Relaxed structures from a DFT study of these cases:
- an O vacancy with added 2 H near the interface of amorphous Al2O3 on bixbyite In2O3(001)
- an O vacancy near the interface of amorphous Al2O3 on bixbyite In2O3(001)

They can include metastable forms and reference structures, such as a clean host or a free molecule. Learned potentials proposed many of the starting structures, and made any amorphous part.

A periodic cell (Al44H2In48O137, charge +3, net moment 1 μB), relaxed in r2SCAN:
231
Lattice="10.1571 0 0 0 10.1571 0 0 0 26.5713" pbc="T T T"
O 6.529 4.058 0.098
O 1.996 4.55 0.282
O 3.9 9.482 0.332
In 2.698 7.787 0.929
In 0.231 9.849 1.04
In 7.9 2.713 1.09
In 0.102 4.981 1.058
In 7.616 7.772 1.117
In 5.312 0.587 1.223
In 2.722 2.799 1.214
In 5.363 5.446 1.233
O 9.332 1.258 2.075
O 1.209 6.455 2.127
O 6.324 9.114 2.114
O 4.22 4.049 2.207
O 4.017 6.807 2.317
O 9.083 8.678 2.448
O 1.73 9.183 2.392
O 3.678 1.351 2.523
O 8.758 4.152 2.461
O 6.802 6.36 2.504
O 6.522 1.761 2.603
O 1.392 3.641 2.671
In 7.837 0.14 3.284
In 2.663 5.264 3.273
In 9.983 2.692 3.642
In 0.484 7.782 3.612
In 5.519 7.78 3.626
In 4.928 2.692 3.721
In 2.662 0.176 3.948
In 7.797 5.244 4.017
O 4.007 8.746 4.738
O 1.344 1.717 4.815
O 6.441 3.704 4.799
O 9.11 6.833 4.786
O 6.796 9.22 4.833
O 8.742 1.283 4.851
O 3.656 4.162 4.879
O 1.733 6.369 4.867
O 9.207 4.05 5.24
O 6.32 6.464 5.215
O 1.245 9.127 5.189
O 4.093 1.36 5.254
In 5.22 9.984 6.143
In 0.147 0.511 6.175
In 2.68 2.728 6.164
In 7.772 2.716 6.169
In 5.214 4.923 6.177
In 0.157 5.612 6.165
In 2.664 7.803 6.163
In 7.752 7.801 6.155
O 6.315 1.385 7.148
O 1.261 4.084 7.17
O 4.088 6.457 7.162
O 9.184 9.141 7.176
O 6.785 4.137 7.527
O 8.732 6.382 7.542
O 3.626 9.225 7.535
O 1.7 1.31 7.571
O 9.094 1.749 7.623
O 4.003 3.685 7.643
O 6.404 8.768 7.59
O 1.345 6.862 7.655
In 7.719 0.195 8.311
In 2.678 5.263 8.362
In 5.552 2.727 8.696
In 0.481 2.754 8.675
In 4.854 7.806 8.663
In 9.935 7.792 8.704
In 7.753 5.258 9.028
In 2.676 0.203 9.059
O 6.382 6.828 9.793
O 6.788 1.301 9.916
O 3.996 1.767 9.904
O 9.102 3.68 9.852
O 3.635 6.381 9.93
O 8.63 9.226 9.901
O 1.703 4.174 9.953
O 1.285 8.807 9.996
O 1.215 1.437 10.336
O 6.335 4.087 10.269
O 9.184 6.476 10.344
O 4.078 9.165 10.306
In 10.11 10.142 11.082
In 5.189 0.563 11.239
In 7.733 2.748 11.21
In 0.129 4.882 11.248
In 5.223 5.612 11.227
In 2.714 7.782 11.214
In 7.607 7.816 11.199
In 2.669 2.759 11.284
H 9.928 7.728 11.72
O 4.113 4.093 12.207
O 6.334 9.205 12.229
O 1.268 6.464 12.325
O 9.532 8.378 12.338
O 9.108 1.199 12.499
O 6.343 1.921 12.583
O 8.714 4.088 12.607
O 6.748 6.407 12.596
O 1.338 3.706 12.738
O 3.999 6.915 12.681
O 3.588 1.367 12.79
In 2.738 5.312 13.418
In 7.395 0.328 13.554
In 4.877 2.815 13.836
In 9.968 2.789 13.887
H 0.114 9.842 13.857
In 0.387 7.348 14.048
In 5.47 7.741 13.953
In 7.754 5.271 14.108
In 2.576 0.255 14.26
O 0.477 9.399 14.645
O 3.75 4.283 14.87
O 8.767 6.929 14.89
O 6.968 8.958 14.869
O 4.093 9.09 14.946
O 5.781 1.226 15.136
O 1.013 1.567 15.14
O 6.632 3.607 15.093
O 8.575 1.243 15.242
O 1.976 6.63 15.181
O 9.286 4.193 15.288
O 6.026 6.145 15.289
Al 7.148 2.076 15.838
Al 7.982 8.094 15.962
Al 4.752 0.129 16.086
Al 9.951 0.373 16.088
O 3.308 1.18 16.203
Al 6.07 4.774 16.347
O 1.55 3.888 16.401
Al 3.171 4.604 16.484
Al 1.869 2.088 16.753
Al 10.098 4.675 16.752
O 9.229 9.042 16.837
Al 1.74 6.967 16.907
O 4.725 3.929 17.169
O 0.096 6.387 17.224
O 7.527 4.837 17.423
O 7.123 7.59 17.378
O 0.6 1.071 17.549
O 5.585 9.86 17.543
O 7.224 2.053 17.569
O 2.953 5.925 17.65
O 1.504 8.422 17.89
O 9.748 3.832 18.331
O 2.471 2.809 18.417
Al 7.649 6.297 18.431
Al 9.877 8.155 18.353
Al 7.989 3.379 18.503
Al 5.867 8.247 18.578
Al 6.484 0.773 18.73
Al 4.211 3.125 18.662
O 4.141 7.934 18.89
Al 0.764 0.707 19.311
Al 2.621 8.693 19.289
O 4.983 1.702 19.375
Al 1.106 3.588 19.38
O 6.218 6.545 19.363
Al 3.399 6.173 19.477
O 8.946 6.966 19.452
O 6.819 9.377 19.592
O 9.755 9.53 19.57
O 2.463 0.237 19.705
O 6.89 3.882 19.735
O 4.298 4.513 19.71
O 7.724 1.448 19.978
O 0.349 2.189 20.201
O 1.869 4.915 20.202
O 2.111 7.323 20.246
Al 5.985 5.315 20.628
Al 8.246 9.83 20.663
Al 3.979 0.967 20.806
Al 6.557 2.552 20.965
O 4.335 6.292 21.189
Al 8.618 6.796 21.28
O 3.15 2.452 21.505
Al 3.778 4.188 21.485
Al 9.359 2.274 21.637
Al 1.688 6.166 21.634
O 5.598 1.212 21.739
O 7.363 5.677 21.716
O 5.513 3.941 21.828
O 7.925 8.379 21.791
O 3.761 9.502 21.755
O 9.212 0.531 21.991
O 10.091 6.118 22.009
O 7.836 2.951 22.105
Al 4.031 7.729 22.21
O 0.217 3.413 22.528
O 2.547 4.675 22.657
Al 1.886 2.861 22.843
O 2.43 7.359 22.832
O 1.515 0.982 22.924
Al 6.993 4.225 23.118
Al 2.954 0.001 23.198
Al 0.037 0.069 23.399
Al 9.995 4.971 23.426
Al 6.983 8.299 23.353
Al 5.767 1.18 23.497
O 5.258 7.753 23.485
O 0.141 8.566 23.934
O 6.944 10.025 23.976
O 4.131 0.934 24.102
O 6.211 2.732 24.159
O 8.471 4.667 24.18
O 6.163 5.406 24.153
O 7.991 7.368 24.426
Al 1.785 7.707 24.529
O 1.723 3.164 24.613
O 0.907 5.881 24.556
O 2.522 9.356 24.645
O 9.528 1.073 24.757
Al 4.872 6.369 24.886
Al 2.378 4.898 25.178
O 4.157 4.599 25.306
Al 7.518 5.793 25.275
Al 7.965 0.372 25.369
O 3.171 6.816 25.426
Al 9.48 7.78 25.39
Al 0.507 2.265 25.563
Al 5.311 3.278 25.574
Al 3.254 0.484 25.742
O 6.055 6.754 26.279
O 0.911 8.081 26.308
O 8.646 9.164 26.292
O 4.253 2.019 26.417
O 1.622 1.178 26.515
O 6.971 1.194 26.499
O 9.63 3.241 26.544
O 8.823 6.353 26.54

A periodic cell (Al44H2In48O137, charge +3, net moment 1 μB), relaxed in r2SCAN:
231
Lattice="10.1571 0 0 0 10.1571 0 0 0 26.5713" pbc="T T T"
O 6.543 4.072 0.085
O 2.002 4.546 0.289
O 3.906 9.481 0.327
In 2.7 7.79 0.938
In 0.235 9.852 1.047
In 7.906 2.716 1.089
In 0.107 4.978 1.068
In 7.623 7.773 1.124
In 5.316 0.586 1.223
In 2.727 2.795 1.223
In 5.368 5.448 1.237
O 9.333 1.262 2.07
O 1.214 6.458 2.124
O 6.328 9.114 2.113
O 4.227 4.046 2.202
O 4.022 6.806 2.316
O 9.089 8.682 2.446
O 1.735 9.183 2.391
O 3.682 1.346 2.52
O 8.759 4.153 2.458
O 6.807 6.36 2.503
O 6.527 1.762 2.594
O 1.391 3.643 2.67
In 7.839 0.14 3.288
In 2.667 5.263 3.277
In 9.984 2.691 3.648
In 0.485 7.779 3.615
In 5.524 7.779 3.633
In 4.932 2.689 3.722
In 2.666 0.173 3.952
In 7.799 5.242 4.022
O 4.007 8.744 4.735
O 8.745 1.279 4.85
O 1.345 1.708 4.809
O 6.444 3.7 4.794
O 9.11 6.834 4.781
O 6.8 9.216 4.834
O 3.657 4.157 4.872
O 1.73 6.366 4.866
O 4.098 1.356 5.248
O 9.206 4.047 5.237
O 6.324 6.462 5.214
O 1.241 9.124 5.187
In 5.226 9.984 6.147
In 0.146 0.503 6.182
In 2.679 2.721 6.158
In 7.771 2.71 6.172
In 5.214 4.919 6.174
In 0.153 5.611 6.168
In 2.66 7.801 6.163
In 7.758 7.8 6.162
O 4.084 6.454 7.145
O 6.321 1.378 7.151
O 1.257 4.075 7.161
O 9.187 9.136 7.202
O 6.778 4.13 7.523
O 8.731 6.375 7.532
O 3.628 9.226 7.525
O 1.698 1.308 7.562
O 9.093 1.744 7.621
O 4.002 3.673 7.633
O 6.412 8.768 7.597
O 1.345 6.86 7.663
In 7.729 0.191 8.333
In 2.674 5.245 8.344
In 4.851 7.802 8.649
In 5.55 2.719 8.697
In 0.477 2.751 8.677
In 9.928 7.774 8.73
In 7.744 5.249 9.021
In 2.676 0.208 9.051
O 9.095 3.675 9.843
O 6.363 6.818 9.784
O 6.779 1.283 9.922
O 3.996 1.772 9.912
O 3.655 6.339 9.899
O 1.685 4.187 9.957
O 1.267 8.804 10.007
O 8.655 9.232 9.96
O 1.234 1.438 10.325
O 6.33 4.073 10.274
O 9.126 6.467 10.328
O 4.037 9.154 10.295
In 2.688 7.717 11.131
In 10.155 10.137 11.103
In 5.171 0.553 11.238
In 7.739 2.738 11.206
In 0.099 4.906 11.236
In 5.223 5.606 11.225
In 7.597 7.804 11.17
In 2.657 2.777 11.274
O 4.091 4.113 12.212
O 6.225 9.174 12.237
O 1.242 6.478 12.255
O 9.136 1.262 12.453
O 6.367 1.898 12.602
O 8.718 4.1 12.605
O 6.716 6.397 12.624
O 3.949 6.942 12.673
O 3.587 1.394 12.795
O 1.345 3.699 12.779
O 8.887 8.562 12.809
O 1.162 9.47 13.168
In 2.701 5.339 13.422
In 7.464 0.261 13.467
H 8.36 8.082 13.484
H 0.433 10.037 13.488
In 4.892 2.858 13.796
In 9.961 2.766 13.87
In 0.422 7.509 13.868
In 5.44 7.755 13.932
In 7.781 5.27 14.102
In 2.688 0.314 14.302
O 8.839 6.947 14.834
O 3.792 4.379 14.88
O 6.953 8.968 14.88
O 4.084 9.082 14.994
O 6.599 3.654 15.084
O 1.906 6.749 15.117
O 0.924 1.271 15.165
O 5.695 1.267 15.162
O 8.507 1.279 15.229
O 9.267 4.135 15.304
O 6.129 6.256 15.377
Al 7.073 2.103 15.813
Al 7.985 8.059 15.923
Al 4.76 0.12 16.121
Al 9.788 0.533 16.234
O 3.287 1.159 16.287
O 1.538 3.796 16.328
Al 6.055 4.815 16.346
Al 3.159 4.543 16.493
O 9.36 9.032 16.633
Al 10.098 4.652 16.738
Al 1.85 2.038 16.817
Al 1.711 6.981 16.852
O 4.732 3.923 17.175
O 0.076 6.371 17.213
O 7.526 4.843 17.421
O 7.308 7.684 17.47
O 0.506 1.164 17.642
O 7.229 2.038 17.553
O 2.892 5.896 17.61
O 5.612 9.836 17.555
O 1.488 8.407 17.889
O 9.747 3.836 18.331
Al 9.865 8.118 18.316
O 2.464 2.839 18.418
Al 7.697 6.286 18.446
Al 7.98 3.378 18.486
Al 5.882 8.238 18.595
Al 6.471 0.771 18.744
Al 4.213 3.125 18.667
O 4.134 7.915 18.852
O 6.225 6.533 19.319
Al 2.617 8.687 19.27
Al 0.72 0.698 19.375
O 4.961 1.687 19.364
Al 1.092 3.596 19.394
Al 3.363 6.162 19.459
O 8.988 6.933 19.481
O 9.69 9.52 19.512
O 6.762 9.384 19.649
O 2.427 0.228 19.702
O 6.879 3.874 19.722
O 4.288 4.518 19.705
O 7.714 1.443 19.971
O 0.346 2.204 20.236
O 1.86 4.932 20.192
O 2.115 7.331 20.252
Al 5.981 5.324 20.612
Al 8.219 9.825 20.671
Al 3.984 0.969 20.814
Al 6.567 2.559 20.968
O 4.347 6.303 21.172
Al 8.634 6.791 21.295
O 3.154 2.456 21.5
Al 3.787 4.19 21.484
Al 1.692 6.171 21.643
O 5.602 1.224 21.738
Al 9.37 2.279 21.673
O 7.365 5.677 21.696
O 3.762 9.508 21.747
O 5.519 3.947 21.819
O 7.934 8.374 21.798
O 9.227 0.523 21.975
O 10.1 6.114 22.029
O 7.843 2.956 22.107
Al 4.037 7.732 22.202
O 0.225 3.416 22.559
O 2.553 4.678 22.644
O 2.439 7.363 22.835
O 1.52 0.982 22.916
Al 1.898 2.864 22.851
Al 6.992 4.235 23.117
Al 2.957 10.155 23.198
Al 0.046 0.063 23.399
Al 10 4.974 23.447
Al 6.985 8.301 23.36
Al 5.77 1.185 23.499
O 5.259 7.765 23.481
O 0.144 8.56 23.931
O 6.953 10.033 23.968
O 4.135 0.933 24.097
O 6.164 5.422 24.142
O 6.208 2.743 24.151
O 8.468 4.674 24.18
O 7.993 7.37 24.43
Al 1.79 7.708 24.538
O 1.747 3.161 24.618
O 0.921 5.877 24.564
O 2.52 9.361 24.645
O 9.535 1.078 24.745
Al 4.875 6.375 24.889
Al 2.389 4.9 25.194
O 4.166 4.602 25.306
Al 7.513 5.793 25.285
Al 7.972 0.378 25.367
O 3.176 6.818 25.429
Al 9.481 7.784 25.396
Al 0.518 2.267 25.564
Al 5.317 3.278 25.578
Al 3.257 0.487 25.744
O 6.058 6.756 26.277
O 0.915 8.082 26.305
O 8.65 9.171 26.291
O 4.257 2.02 26.414
O 1.626 1.177 26.515
O 6.97 1.207 26.485
O 9.635 3.245 26.534
O 8.827 6.356 26.541

A periodic cell (Al44H2In48O137), relaxed in r2SCAN:
231
Lattice="10.1571 0 0 0 10.1571 0 0 0 26.5713" pbc="T T T"
O 6.585 4.035 0.096
O 1.969 4.529 0.19
O 3.882 9.413 0.313
In 2.656 7.727 0.928
In 0.108 4.94 1.036
In 7.89 2.676 1.132
In 7.607 7.717 1.138
In 0.215 9.802 1.069
In 5.273 0.534 1.247
In 2.722 2.804 1.182
In 5.322 5.398 1.189
O 9.315 1.219 2.077
O 1.197 6.42 2.12
O 6.312 9.072 2.11
O 4.213 4.005 2.207
O 4 6.764 2.287
O 9.076 8.634 2.447
O 1.726 9.135 2.394
O 3.653 1.323 2.513
O 8.764 4.13 2.459
O 6.771 6.302 2.488
O 6.502 1.717 2.605
O 1.383 3.623 2.63
In 7.827 0.103 3.309
In 2.66 5.232 3.295
In 0.485 7.744 3.639
In 5.504 7.732 3.636
In 4.916 2.661 3.742
In 9.99 2.671 3.655
In 2.658 0.145 3.965
In 7.789 5.212 4.026
O 3.997 8.707 4.741
O 8.747 1.258 4.844
O 1.351 1.7 4.809
O 6.441 3.674 4.796
O 9.102 6.798 4.775
O 6.782 9.178 4.826
O 3.657 4.138 4.887
O 1.739 6.348 4.873
O 9.216 4.022 5.232
O 6.308 6.432 5.212
O 1.25 9.103 5.194
O 4.089 1.326 5.254
In 0.152 0.491 6.197
In 2.682 2.707 6.2
In 7.778 2.691 6.184
In 5.214 4.902 6.218
In 0.164 5.579 6.193
In 2.672 7.777 6.208
In 7.75 7.771 6.171
In 5.219 9.952 6.17
O 6.325 1.355 7.142
O 1.274 4.061 7.196
O 4.103 6.439 7.239
O 9.18 9.115 7.158
O 6.795 4.112 7.524
O 8.745 6.358 7.523
O 1.708 1.289 7.572
O 9.104 1.73 7.623
O 6.404 8.74 7.596
O 3.639 9.209 7.558
O 4.012 3.664 7.665
O 1.355 6.833 7.67
In 7.731 0.168 8.341
In 2.689 5.252 8.435
In 0.487 2.725 8.718
In 5.564 2.676 8.715
In 4.872 7.811 8.745
In 9.936 7.784 8.722
In 7.785 5.232 9.026
In 2.681 0.195 9.089
O 6.426 6.808 9.813
O 6.789 1.261 9.931
O 4.016 1.748 9.941
O 9.121 3.68 9.861
O 1.272 8.805 9.949
O 8.657 9.206 9.898
O 1.71 4.165 9.989
O 3.643 6.392 10.088
O 6.377 4.022 10.255
O 9.179 6.46 10.333
O 1.244 1.392 10.353
O 4.062 9.149 10.36
In 7.782 2.717 11.239
In 5.302 5.532 11.18
In 10.136 10.084 11.155
In 5.207 0.541 11.306
In 2.673 2.728 11.31
In 0.12 4.918 11.276
In 2.618 7.836 11.262
In 7.714 7.791 11.256
O 4.108 4.147 12.21
O 6.31 9.147 12.262
O 9.181 1.411 12.376
O 1.225 6.514 12.416
O 6.417 1.839 12.631
O 8.71 4.165 12.641
O 6.667 6.401 12.627
O 9.182 8.8 12.605
O 1.317 3.684 12.735
H 1.961 9.286 12.652
O 3.584 1.378 12.849
O 3.758 7.153 13.094
In 7.706 0.18 13.408
In 2.639 5.21 13.437
In 4.928 2.785 13.833
H 3.287 7.566 13.848
In 9.947 2.803 13.919
In 0.28 7.685 13.89
In 5.623 7.828 13.98
In 7.808 5.311 14.156
In 2.508 0.208 14.272
O 3.79 4.245 14.845
O 7.026 9.057 14.919
O 8.826 6.973 14.953
O 4.124 9.112 14.98
O 1.052 1.607 15.133
O 6.704 3.611 15.102
O 0.923 9.2 15.133
O 8.652 1.194 15.199
O 5.751 1.302 15.205
O 6.048 6.171 15.309
O 2.174 6.372 15.333
O 9.334 4.218 15.371
Al 7.213 2.031 15.792
Al 7.998 8.141 15.993
Al 4.724 0.206 16.085
Al 10.086 0.291 16.056
O 3.288 1.195 16.318
Al 6.039 4.752 16.305
Al 3.127 4.907 16.343
O 1.612 3.957 16.498
Al 1.876 2.156 16.774
Al 0.02 4.759 16.796
Al 1.781 7.115 16.894
O 9.165 9.097 16.921
O 4.654 4.065 17.171
O 0.158 6.481 17.296
O 7.492 4.882 17.414
O 7.055 7.638 17.371
O 5.617 9.964 17.524
O 0.585 1.123 17.552
O 7.3 2.094 17.552
O 3.047 6.115 17.709
O 1.479 8.532 17.926
Al 9.852 8.158 18.341
O 9.771 3.947 18.408
Al 7.491 6.322 18.418
O 2.415 2.82 18.537
Al 8.007 3.466 18.463
Al 5.862 8.413 18.492
Al 4.145 3.213 18.63
Al 6.508 0.859 18.707
O 4.175 8.183 18.933
O 5.965 6.496 19.248
Al 0.729 0.737 19.29
Al 2.579 8.758 19.293
O 4.985 1.796 19.378
Al 3.798 6.394 19.382
O 8.796 6.992 19.436
Al 1.095 3.596 19.498
O 6.827 9.422 19.569
O 9.753 9.523 19.616
O 6.884 3.909 19.716
O 4.224 4.564 19.745
O 2.421 0.278 19.757
O 7.7 1.46 20.004
O 2.167 7.262 20.114
O 0.279 2.183 20.23
O 1.828 4.735 20.624
Al 5.918 5.277 20.624
Al 8.222 9.869 20.661
Al 3.944 0.996 20.783
Al 6.512 2.562 20.936
O 4.386 6.366 21.204
Al 8.519 6.835 21.253
O 3.101 2.419 21.528
Al 3.645 4.195 21.518
Al 1.563 6.312 21.473
O 5.569 1.205 21.734
Al 9.341 2.289 21.678
O 7.281 5.715 21.677
O 5.456 3.925 21.804
O 7.859 8.412 21.792
O 3.731 9.489 21.756
O 9.154 0.546 22.029
O 10.008 6.168 21.955
O 7.805 2.983 22.086
Al 4.011 7.735 22.242
O 0.236 3.407 22.587
O 2.364 7.314 22.749
O 1.47 0.938 22.93
Al 1.912 2.804 22.938
Al 6.92 4.209 23.106
O 2.81 4.469 23.064
Al 2.92 10.145 23.184
Al 10.151 0.044 23.407
Al 9.948 4.984 23.383
Al 6.939 8.304 23.364
Al 5.722 1.171 23.489
O 5.222 7.768 23.523
O 0.107 8.534 23.917
O 6.9 10.023 23.99
O 4.09 0.912 24.101
O 8.422 4.675 24.133
O 6.114 5.399 24.133
O 6.169 2.722 24.154
O 7.958 7.356 24.409
O 0.889 5.838 24.488
Al 1.749 7.638 24.494
O 2.512 9.289 24.607
O 1.717 3.002 24.697
O 9.487 1.025 24.776
Al 4.859 6.352 24.911
Al 2.434 4.792 25.039
Al 7.486 5.773 25.265
O 3.151 6.758 25.325
Al 7.922 0.342 25.391
Al 9.448 7.757 25.385
O 4.226 4.588 25.538
Al 0.471 2.183 25.613
Al 5.343 3.216 25.634
Al 3.221 0.422 25.742
O 6.059 6.74 26.27
O 0.894 8.025 26.275
O 8.615 9.131 26.297
O 4.239 1.956 26.419
O 1.59 1.081 26.542
O 6.923 1.189 26.495
O 9.595 3.19 26.549
O 8.81 6.323 26.511

A periodic cell (Al44H2In48O137, charge +4), relaxed in r2SCAN:
231
Lattice="10.1571 0 0 0 10.1571 0 0 0 26.5713" pbc="T T T"
O 6.537 4.058 0.099
O 2.004 4.559 0.294
O 3.901 9.482 0.331
In 2.701 7.787 0.927
In 0.234 9.849 1.038
In 7.903 2.711 1.085
In 0.1 4.983 1.053
In 7.615 7.771 1.113
In 5.316 0.584 1.217
In 2.723 2.796 1.211
In 5.358 5.44 1.224
O 9.331 1.253 2.077
O 1.206 6.449 2.132
O 6.322 9.109 2.115
O 4.221 4.045 2.21
O 4.013 6.801 2.316
O 9.08 8.674 2.449
O 1.727 9.175 2.395
O 3.677 1.342 2.522
O 8.762 4.146 2.461
O 6.798 6.354 2.501
O 6.524 1.755 2.602
O 1.397 3.627 2.677
In 7.834 0.132 3.277
In 2.661 5.255 3.266
In 9.981 2.682 3.635
In 0.478 7.774 3.606
In 5.514 7.769 3.616
In 4.924 2.68 3.712
In 2.659 0.164 3.94
In 7.79 5.231 4.005
O 4.002 8.729 4.743
O 1.334 1.698 4.82
O 6.434 3.69 4.797
O 9.107 6.818 4.784
O 6.793 9.209 4.833
O 8.735 1.267 4.855
O 3.647 4.147 4.881
O 1.726 6.351 4.875
O 9.196 4.033 5.24
O 6.314 6.45 5.213
O 1.241 9.111 5.193
O 4.085 1.344 5.254
In 7.747 7.784 6.137
In 5.21 9.965 6.129
In 0.138 0.491 6.166
In 2.672 2.707 6.151
In 7.764 2.699 6.157
In 5.207 4.904 6.16
In 0.149 5.593 6.15
In 2.655 7.786 6.156
O 6.299 1.366 7.147
O 1.245 4.061 7.165
O 4.078 6.432 7.153
O 9.18 9.121 7.178
O 6.769 4.112 7.528
O 8.724 6.359 7.54
O 1.687 1.29 7.587
O 9.079 1.728 7.629
O 3.988 3.651 7.643
O 6.396 8.746 7.581
O 3.619 9.2 7.553
O 1.345 6.847 7.677
In 7.7 0.175 8.284
In 2.668 5.224 8.333
In 4.858 7.772 8.638
In 0.465 2.738 8.666
In 5.538 2.702 8.686
In 9.916 7.763 8.693
In 7.739 5.234 9.014
In 2.662 0.178 9.063
O 6.372 6.805 9.796
O 6.782 1.272 9.918
O 3.983 1.739 9.93
O 9.087 3.657 9.857
O 3.654 6.309 9.902
O 8.585 9.185 9.878
O 1.687 4.155 9.954
O 1.258 8.79 10.045
O 6.318 4.062 10.266
O 4.04 9.123 10.329
O 1.196 1.411 10.358
O 9.169 6.456 10.353
In 10.022 10.154 11.019
In 2.693 7.675 11.127
In 5.186 0.522 11.222
In 7.706 2.738 11.206
In 0.109 4.862 11.243
In 5.221 5.584 11.226
In 7.597 7.785 11.204
In 2.648 2.749 11.284
H 9.934 7.745 11.702
O 4.094 4.077 12.216
O 6.329 9.185 12.235
O 1.261 6.467 12.316
O 9.538 8.397 12.318
O 9.105 1.176 12.514
O 6.306 1.896 12.574
O 8.686 4.074 12.608
O 6.716 6.393 12.605
O 1.32 3.705 12.744
O 3.965 6.925 12.67
O 3.51 1.333 12.818
In 2.722 5.31 13.431
In 7.375 0.322 13.557
In 4.872 2.822 13.833
H 0.168 9.872 13.763
In 9.944 2.804 13.894
In 0.384 7.355 14.044
In 5.445 7.739 13.954
In 7.744 5.278 14.113
In 2.601 0.368 14.401
O 0.684 9.434 14.466
O 8.744 6.972 14.834
O 3.733 4.272 14.874
O 6.922 8.975 14.89
O 4.071 9.127 14.943
O 5.766 1.246 15.137
O 6.628 3.624 15.088
O 8.574 1.259 15.228
O 1 1.596 15.184
O 1.976 6.65 15.166
O 9.294 4.228 15.281
O 6.022 6.165 15.311
Al 7.141 2.093 15.836
Al 7.979 8.112 15.949
Al 4.775 0.13 16.109
Al 9.953 0.433 16.107
O 3.318 1.199 16.277
O 1.546 3.905 16.413
Al 6.083 4.787 16.37
Al 3.177 4.605 16.5
O 9.293 9.051 16.739
Al 1.867 2.125 16.821
Al 10.088 4.687 16.768
Al 1.746 6.977 16.902
O 4.734 3.936 17.173
O 0.09 6.41 17.201
O 7.551 4.837 17.424
O 7.191 7.62 17.403
O 5.618 9.856 17.544
O 0.588 1.101 17.576
O 7.227 2.058 17.559
O 2.958 5.939 17.644
O 1.513 8.433 17.882
O 9.755 3.84 18.345
Al 9.884 8.158 18.335
O 2.478 2.841 18.439
Al 7.678 6.294 18.442
Al 8 3.355 18.535
Al 5.888 8.251 18.596
Al 6.487 0.786 18.739
Al 4.225 3.142 18.679
O 4.153 7.95 18.88
Al 0.758 0.715 19.338
O 6.231 6.552 19.349
Al 2.631 8.708 19.286
O 4.98 1.702 19.366
Al 1.109 3.608 19.409
Al 3.404 6.189 19.484
O 8.974 6.968 19.455
O 9.738 9.539 19.54
O 6.817 9.399 19.612
O 2.459 0.249 19.704
O 6.88 3.899 19.73
O 4.302 4.532 19.717
O 7.736 1.486 19.952
O 0.355 2.204 20.218
O 1.876 4.941 20.208
O 2.12 7.341 20.245
Al 5.991 5.337 20.633
Al 8.251 9.838 20.668
Al 3.991 0.979 20.813
Al 6.569 2.574 20.972
O 4.354 6.318 21.185
Al 8.636 6.807 21.287
O 3.162 2.465 21.506
Al 3.792 4.198 21.495
Al 1.698 6.183 21.642
O 5.615 1.228 21.733
Al 9.378 2.288 21.663
O 7.376 5.691 21.71
O 5.526 3.957 21.832
O 7.939 8.388 21.791
O 3.77 9.517 21.753
O 9.223 0.539 21.982
O 10.104 6.129 22.018
O 7.852 2.967 22.105
Al 4.044 7.746 22.214
O 0.235 3.429 22.542
O 2.564 4.688 22.662
O 2.442 7.374 22.833
O 1.521 0.994 22.922
Al 1.903 2.873 22.856
Al 7.001 4.234 23.125
Al 2.958 0.011 23.197
Al 0.046 0.073 23.399
Al 10.004 4.985 23.436
Al 6.992 8.306 23.355
Al 5.775 1.187 23.496
O 5.268 7.766 23.49
O 0.148 8.57 23.934
O 6.955 10.034 23.97
O 4.138 0.943 24.098
O 6.217 2.741 24.156
O 8.479 4.676 24.183
O 6.169 5.417 24.152
O 7.999 7.374 24.427
Al 1.792 7.715 24.53
O 1.74 3.171 24.623
O 0.918 5.891 24.563
O 2.525 9.366 24.643
O 9.534 1.08 24.752
Al 4.881 6.381 24.889
Al 2.39 4.909 25.192
O 4.169 4.608 25.325
Al 7.524 5.801 25.276
Al 7.972 0.376 25.367
O 3.178 6.823 25.427
Al 9.487 7.785 25.391
Al 0.515 2.269 25.562
Al 5.318 3.278 25.576
Al 3.259 0.487 25.742
O 6.064 6.759 26.282
O 0.917 8.087 26.31
O 8.652 9.169 26.294
O 4.257 2.02 26.418
O 1.625 1.18 26.518
O 6.973 1.196 26.495
O 9.636 3.241 26.545
O 8.83 6.357 26.541
